Relaxed structures from a DFT study of gaseous SnCl(OH)3; name: chlorotrihydroxotin

They can include metastable forms and fragments. An ion may have rearranged or come apart. Learned potentials proposed many of the starting structures.

The neutral form of SnCl(OH)3 (1 Cl, 3 H, 3 O and 1 Sn atoms, singlet), relaxed in ωB97X-D3(BJ):
8
pbc="F F F"
Sn 0.145 -0.186 -0.074
Cl 0.57 -2.127 -1.216
O 1.742 0.328 0.884
H 1.994 1.24 0.707
O -0.293 1.311 -1.222
H -1.237 1.41 -1.379
O -1.371 -0.52 1.086
H -1.551 -1.456 1.214

The cation of SnCl(OH)3 (1 Cl, 3 H, 3 O and 1 Sn atoms, charge +1, doublet), relaxed in ωB97X-D3(BJ):
8
pbc="F F F"
Sn -0.091 -0.534 -0.105
Cl 0.417 -2.167 -1.528
O 1.451 0.713 0.218
H 1.327 1.38 0.918
O -0.417 1.288 -0.878
H 0.062 1.521 -1.694
O -1.172 -0.673 1.439
H -1.577 -1.529 1.63

The anion of SnCl(OH)3 (1 Cl, 3 H, 3 O and 1 Sn atoms, charge -1, doublet), relaxed in ωB97X-D3(BJ):
8
pbc="F F F"
Sn 0.554 -0.289 0.094
Cl -0.242 -2.033 -1.704
O 1.454 1.072 1.314
H 1.304 1.922 0.886
O -0.24 1.17 -1.033
H -0.659 0.751 -1.791
O -0.862 -0.937 1.347
H -1.309 -1.656 0.888
